Relaxed surfaces of TiAg (P4/nmm)

Miller indices refer to the conventional cell with roughly a = 3.3 Å, c = 6.3 Å. A slab's termination, or an adsorbate's site, needn't be the most stable one. Unless it was free, the lattice is the bulk crystal's, which may come from another functional.

A (001) slab (8 Ag and 8 Ti atoms), relaxed in r2SCAN:
16
Lattice="4.5907 0 0 0 4.6045 0 0 0 25.8395" pbc="T T F"
Ag 2.295 1.151 7.244
Ag 0 3.453 7.244
Ti 0 1.151 8.922
Ti 2.295 3.453 8.922
Ti 2.295 1.151 10.541
Ti 0 3.453 10.541
Ag 0 1.151 12.105
Ag 2.295 3.453 12.105
Ag 2.295 1.151 13.734
Ag 0 3.453 13.734
Ti 0 1.151 15.298
Ti 2.295 3.453 15.298
Ti 2.295 1.151 16.917
Ti 0 3.453 16.917
Ag 0 1.151 18.596
Ag 2.295 3.453 18.596
